Crystal record: KHfPBr2 (P-6m2)

The formula and the starting structure were drawn at random, so another structure may well be more stable.

We optimised the atoms and lattice with plane-wave PBEsol in VASP, keeping the symmetry. We then ran G0W0@LDA (ABINIT) on the result. For comparison we relaxed it with the machine-learned potential PET-MAD-S 1.6 and r2SCAN (VASP).

Computing times, on virtual CPUs of a shared server
Method | k-points | One run
PBEsol (VASP) | 9×9×4 | not given
r2SCAN (VASP) | 9×9×4 | not given
HSEsol (VASP) | 5×5×2 | not given
G0W0@LDA (ABINIT) | 4×4×2 | 11 min on 8 CPUs
PET-MAD-S 1.6 | n/a | under 1 s on 1 CPU
One run is the wall time to compute the 5-atom cell from scratch, at fixed geometry with those k-points, plus any analysis of its bands, orbitals and charges, which differs between methods.

The G0W0@LDA k-mesh misses a band edge, which was reached by a step of 0.39 eV along the PBEsol bands. The formation energy's elemental references include the Br2 molecule and orthorhombic P.

The crystal is hexagonal (P-6m2). Its primitive cell in fractional coordinates:
a, b, c = 4.344, 4.344, 9.26 Å; α, β, γ = 90°, 90°, 120°
P 0 0 0
K 0.6667 0.3333 0.5
Br 0.3333 0.6667 0.2877
Br 0.3333 0.6667 0.7123
Hf 0.3333 0.6667 0

K has 6 Br at 3.19 Å; Hf has 2 Br at 2.66 and 3 P at 2.51 Å.

Property | Method and value
Band gap (eV) | PBEsol gives 0.49, G0W0@LDA gives 1.77, r2SCAN gives 0.62
Formation energy (eV/atom) | PBEsol gives −1.209, PET-MAD-S 1.6 gives −1.434
Volume per atom (Å³) | PBEsol gives 30.26, PET-MAD-S 1.6 gives 30.80, r2SCAN gives 30.89
Bulk modulus (GPa) | PBEsol gives 41, PET-MAD-S 1.6 gives 42, r2SCAN gives 42
Shear modulus (GPa) | PBEsol gives 7, PET-MAD-S 1.6 gives 11, r2SCAN gives 9
Highest TO phonon at Γ (cm⁻¹) | PBEsol gives 323, PET-MAD-S 1.6 gives 341, r2SCAN gives 323

In PBEsol the gap is indirect; the valence edge is mainly P p and Br p; the conduction edge is mainly Hf d.

At 0 K, PBEsol finds no imaginary vibration at the zone centre.